Relaxed structures: Fddd RuAl2(001) on F-43m GaN(110)

4 cells of RuAl2(001) on 5 of GaN(110), with [110] along [001]; the film is strained by −1.2% and −3.3% in the plane and +1.2% along its normal. The learned potential PET-MAD placed the film on the substrate, for up to three pairs of terminations. DFT then relaxed up to 6 Å on each side of the interface, with the rest of the substrate held and the rest of the film rigid, and the same atoms of each slab alone.

The interface (88 Al, 60 Ga, 60 N and 44 Ru atoms), relaxed in r2SCAN+rVV10:
252
Lattice="0 4.4965 0 -15.8976 0 0 0 0 56" pbc="T T F"
N -15.895 3.362 6.982
N -12.715 3.362 6.982
N -9.536 3.362 6.982
N -6.356 3.362 6.982
N -3.177 3.362 6.982
Ga -14.306 2.466 7.21
Ga -11.126 2.466 7.21
Ga -7.947 2.466 7.21
Ga -4.767 2.466 7.21
Ga -1.588 2.466 7.21
Ga -15.896 0.015 8.54
Ga -12.716 0.015 8.54
Ga -9.537 0.015 8.54
Ga -6.357 0.015 8.54
Ga -3.177 0.015 8.54
N -14.306 1.116 8.58
N -11.127 1.116 8.58
N -7.947 1.116 8.58
N -4.768 1.116 8.58
N -1.588 1.116 8.58
Ga -14.307 2.258 10.192
Ga -11.127 2.258 10.192
Ga -7.948 2.258 10.192
Ga -4.768 2.258 10.192
Ga -1.589 2.258 10.192
N -12.717 3.382 10.165
N -9.538 3.382 10.165
N -6.358 3.382 10.165
N -3.179 3.382 10.165
N 0.001 3.382 10.165
Ga -12.718 0 11.758
Ga -9.539 0 11.758
Ga -6.359 0 11.758
Ga -3.179 0 11.758
Ga 0 0 11.758
N -14.308 1.124 11.758
N -11.128 1.124 11.758
N -7.949 1.124 11.758
N -4.769 1.124 11.758
N -1.59 1.124 11.758
Ga -14.308 2.248 13.348
Ga -11.128 2.248 13.348
Ga -7.949 2.248 13.348
Ga -4.769 2.248 13.348
Ga -1.59 2.248 13.348
N -12.718 3.372 13.348
N -9.539 3.372 13.348
N -6.359 3.372 13.348
N -3.179 3.372 13.348
N 0 3.372 13.348
Ga -12.718 0 14.937
Ga -9.539 0 14.937
Ga -6.359 0 14.937
Ga -3.179 0 14.937
Ga 0 0 14.937
N -14.308 1.124 14.937
N -11.128 1.124 14.937
N -7.949 1.124 14.937
N -4.769 1.124 14.937
N -1.59 1.124 14.937
Ga -14.308 2.248 16.527
Ga -11.128 2.248 16.527
Ga -7.949 2.248 16.527
Ga -4.769 2.248 16.527
Ga -1.59 2.248 16.527
N -12.718 3.372 16.527
N -9.539 3.372 16.527
N -6.359 3.372 16.527
N -3.179 3.372 16.527
N 0 3.372 16.527
Ga -12.718 0 18.117
Ga -9.539 0 18.117
Ga -6.359 0 18.117
Ga -3.179 0 18.117
Ga 0 0 18.117
N -14.308 1.124 18.117
N -11.128 1.124 18.117
N -7.949 1.124 18.117
N -4.769 1.124 18.117
N -1.59 1.124 18.117
Ga -14.3 2.243 19.717
Ga -11.135 2.244 19.716
Ga -7.961 2.252 19.69
Ga -4.768 2.251 19.685
Ga -1.575 2.252 19.691
N -15.888 3.373 19.705
N -12.717 3.376 19.725
N -9.546 3.373 19.704
N -6.36 3.361 19.688
N -3.177 3.361 19.688
Ga -6.362 0.008 21.241
Ga -3.172 0.008 21.242
Ga -15.885 0.005 21.294
Ga -9.547 0.005 21.292
N -14.295 1.126 21.317
N -11.137 1.126 21.316
N -7.948 1.113 21.257
N -4.767 1.115 21.26
N -1.587 1.113 21.259
Ga -12.716 4.487 21.333
Ga -7.943 2.23 22.844
Ga -1.589 2.23 22.847
Ga -4.767 2.266 22.825
N -9.518 3.336 22.842
N -6.35 3.348 22.821
N -3.184 3.348 22.822
N -0.013 3.335 22.845
Ga -14.317 2.24 22.933
Ga -11.111 2.24 22.93
N -12.714 3.372 22.967
Ga -6.311 0.068 24.283
Ga -3.222 0.07 24.282
N -7.888 1.095 24.365
N -4.766 1.132 24.356
N -1.641 1.093 24.367
Ga -12.712 0.091 24.514
N -14.419 1.081 24.476
N -11.005 1.081 24.472
Ga -9.399 4.302 24.493
Ga -0.13 4.302 24.499
Al -15.179 1.522 26.224
Al -10.242 1.519 26.22
Al -7.669 1.435 26.255
Al -1.853 1.412 26.263
Ru -4.757 1.28 26.589
Al -3.362 3.53 26.81
Al -6.154 3.552 26.808
Ru -12.712 1.407 26.92
Ru -8.915 3.645 26.877
Ru -0.609 3.628 26.881
Al -13.998 3.701 26.94
Al -11.422 3.693 26.937
Al -3.38 1.337 28.794
Al -6.144 1.357 28.787
Ru -4.762 3.592 28.926
Al -14.082 1.397 28.964
Al -11.326 1.372 28.956
Al -7.466 3.582 29.037
Al -2.053 3.636 29.037
Ru -8.733 1.367 29.071
Ru -0.786 1.373 29.075
Al -15.377 3.596 29.1
Ru -12.703 3.639 29.099
Al -10.039 3.643 29.101
Al -5.441 0.225 31.169
Ru -2.798 0.236 31.224
Al -8.047 0.258 31.244
Al -12.021 2.504 31.242
Ru -6.721 2.48 31.223
Al -4.079 2.486 31.17
Al -1.473 2.47 31.248
Al -13.397 0.244 31.252
Ru -10.725 0.249 31.273
Al -0.115 0.276 31.258
Ru -14.694 2.495 31.273
Al -9.405 2.459 31.259
Ru -14.698 0.242 33.462
Al -9.408 0.226 33.455
Ru -6.749 0.242 33.462
Al -1.46 0.226 33.455
Al -12.031 0.258 33.459
Al -4.082 0.258 33.459
Al -13.383 2.475 33.455
Ru -10.724 2.491 33.462
Al -8.056 2.506 33.459
Al -5.434 2.475 33.455
Ru -2.775 2.491 33.462
Al -0.108 2.506 33.459
Al -15.371 1.35 35.686
Ru -12.708 1.366 35.678
Al -10.044 1.382 35.68
Al -7.422 1.35 35.686
Ru -4.759 1.366 35.678
Al -2.095 1.382 35.68
Al -14.018 3.63 35.68
Al -11.396 3.598 35.686
Ru -8.733 3.614 35.678
Al -6.069 3.63 35.68
Al -3.447 3.598 35.686
Ru -0.785 3.614 35.678
Al -14.018 1.382 37.898
Al -11.395 1.351 37.894
Ru -8.737 1.367 37.901
Al -6.069 1.382 37.898
Al -3.447 1.351 37.894
Ru -0.788 1.367 37.901
Al -15.37 3.599 37.894
Ru -12.711 3.615 37.901
Al -10.044 3.631 37.898
Al -7.421 3.599 37.894
Ru -4.762 3.615 37.901
Al -2.095 3.631 37.898
Al -13.383 0.226 40.125
Ru -10.721 0.242 40.117
Al -5.435 0.226 40.125
Ru -2.772 0.242 40.117
Al -8.057 0.258 40.119
Al -0.108 0.258 40.119
Ru -14.695 2.49 40.117
Al -12.031 2.506 40.119
Al -9.409 2.474 40.125
Ru -6.746 2.49 40.117
Al -4.082 2.506 40.119
Al -1.46 2.474 40.125
Ru -14.698 0.242 42.34
Al -9.408 0.226 42.333
Ru -6.749 0.242 42.34
Al -1.46 0.226 42.333
Al -12.031 0.258 42.337
Al -4.082 0.258 42.337
Al -13.383 2.475 42.333
Ru -10.724 2.491 42.34
Al -8.056 2.506 42.337
Al -5.434 2.475 42.333
Ru -2.775 2.491 42.34
Al -0.108 2.506 42.337
Ru -12.71 1.366 44.518
Ru -4.761 1.366 44.518
Ru -8.736 3.614 44.518
Ru -0.787 3.614 44.518
Al -15.369 1.35 44.559
Al -10.048 1.382 44.555
Al -7.42 1.35 44.559
Al -2.1 1.382 44.555
Al -14.023 3.63 44.555
Al -11.395 3.598 44.559
Al -6.074 3.63 44.555
Al -3.446 3.598 44.559
Ru -8.735 1.365 46.703
Ru -0.786 1.365 46.703
Ru -12.71 3.613 46.703
Ru -4.761 3.613 46.703
Al -14.013 1.373 46.781
Al -11.406 1.358 46.777
Al -6.064 1.373 46.781
Al -3.458 1.358 46.777
Al -15.381 3.607 46.777
Al -10.038 3.621 46.781
Al -7.432 3.607 46.777
Al -2.089 3.621 46.781
Ru -10.722 0.239 48.868
Ru -2.773 0.239 48.868
Ru -14.697 2.487 48.868
Ru -6.748 2.487 48.868
Al -13.362 0.216 49.095
Al -5.414 0.216 49.095
Al -8.088 0.264 49.093
Al -0.139 0.264 49.093
Al -12.062 2.512 49.093
Al -9.388 2.465 49.095
Al -4.114 2.512 49.093
Al -1.439 2.465 49.095

The strained slab of Fddd RuAl2(001) alone (88 Al and 44 Ru atoms), relaxed in r2SCAN+rVV10:
132
Lattice="0 4.4965 0 -15.8976 0 0 0 0 35.84" pbc="T T F"
Al -15.365 1.351 6.728
Al -10.023 1.352 6.726
Al -7.417 1.351 6.727
Al -2.074 1.352 6.726
Al -13.997 3.6 6.726
Al -11.391 3.6 6.727
Al -6.049 3.6 6.726
Al -3.442 3.6 6.727
Ru -12.694 1.352 6.894
Ru -4.746 1.352 6.894
Ru -8.72 3.6 6.894
Ru -0.771 3.6 6.894
Al -11.37 1.333 9.012
Al -3.422 1.333 9.012
Al -14.017 1.37 9.014
Al -6.069 1.37 9.014
Al -15.345 3.582 9.012
Al -10.043 3.618 9.014
Al -7.396 3.582 9.012
Al -2.094 3.618 9.014
Ru -8.72 1.352 9.061
Ru -0.771 1.352 9.061
Ru -12.694 3.6 9.061
Ru -4.745 3.6 9.061
Al -13.371 0.211 11.256
Ru -10.707 0.229 11.266
Al -8.04 0.245 11.253
Al -5.423 0.211 11.256
Ru -2.758 0.229 11.266
Al -0.091 0.245 11.253
Ru -14.681 2.477 11.266
Al -12.014 2.493 11.253
Al -9.397 2.46 11.256
Ru -6.732 2.477 11.266
Al -4.065 2.494 11.253
Al -1.448 2.459 11.256
Ru -14.683 0.229 13.481
Al -12.015 0.245 13.478
Al -9.393 0.213 13.473
Ru -6.734 0.229 13.481
Al -4.067 0.245 13.478
Al -1.444 0.213 13.473
Al -13.367 2.461 13.473
Ru -10.708 2.477 13.481
Al -8.041 2.493 13.478
Al -5.418 2.461 13.473
Ru -2.76 2.477 13.481
Al -0.092 2.493 13.478
Al -15.355 1.337 15.705
Al -7.406 1.337 15.705
Ru -12.692 1.353 15.697
Al -10.028 1.369 15.699
Ru -4.743 1.353 15.697
Al -2.08 1.369 15.699
Al -14.003 3.617 15.699
Al -11.381 3.585 15.705
Ru -8.718 3.601 15.697
Al -6.054 3.617 15.699
Al -3.432 3.585 15.705
Ru -0.769 3.601 15.697
Al -11.38 1.337 17.912
Al -3.431 1.337 17.912
Al -14.003 1.369 17.917
Ru -8.721 1.353 17.92
Al -6.054 1.369 17.917
Ru -0.772 1.353 17.92
Al -15.354 3.586 17.912
Ru -12.696 3.602 17.92
Al -10.028 3.617 17.917
Al -7.406 3.586 17.912
Ru -4.747 3.602 17.92
Al -2.079 3.617 17.917
Al -13.368 0.213 20.143
Ru -10.705 0.229 20.136
Al -8.041 0.245 20.138
Al -5.419 0.213 20.143
Ru -2.756 0.229 20.136
Al -0.092 0.245 20.138
Ru -14.68 2.477 20.136
Al -12.016 2.493 20.138
Al -9.393 2.461 20.143
Ru -6.731 2.477 20.136
Al -4.067 2.493 20.138
Al -1.445 2.461 20.143
Ru -14.683 0.229 22.359
Al -12.015 0.245 22.356
Al -9.393 0.213 22.351
Ru -6.734 0.229 22.359
Al -4.067 0.245 22.356
Al -1.444 0.213 22.351
Al -13.367 2.461 22.351
Ru -10.708 2.477 22.359
Al -8.041 2.493 22.356
Al -5.418 2.461 22.351
Ru -2.76 2.477 22.359
Al -0.092 2.493 22.356
Ru -12.695 1.353 24.537
Ru -4.746 1.353 24.537
Ru -8.72 3.601 24.537
Ru -0.771 3.601 24.537
Al -15.353 1.337 24.578
Al -7.405 1.337 24.578
Al -10.033 1.368 24.573
Al -2.084 1.368 24.573
Al -14.007 3.617 24.573
Al -11.379 3.585 24.578
Al -6.059 3.617 24.573
Al -3.43 3.585 24.578
Ru -8.72 1.351 26.722
Ru -0.771 1.351 26.722
Ru -12.694 3.6 26.722
Ru -4.745 3.6 26.722
Al -11.391 1.345 26.795
Al -3.442 1.345 26.795
Al -13.997 1.359 26.799
Al -6.048 1.359 26.799
Al -15.365 3.594 26.795
Al -10.023 3.607 26.799
Al -7.416 3.594 26.795
Al -2.074 3.607 26.799
Ru -10.707 0.226 28.886
Ru -2.758 0.226 28.886
Ru -14.681 2.474 28.886
Ru -6.732 2.474 28.886
Al -13.347 0.203 29.113
Al -5.398 0.203 29.113
Al -8.073 0.251 29.111
Al -0.124 0.251 29.111
Al -12.047 2.499 29.111
Al -9.373 2.451 29.113
Al -4.098 2.499 29.111
Al -1.424 2.451 29.113
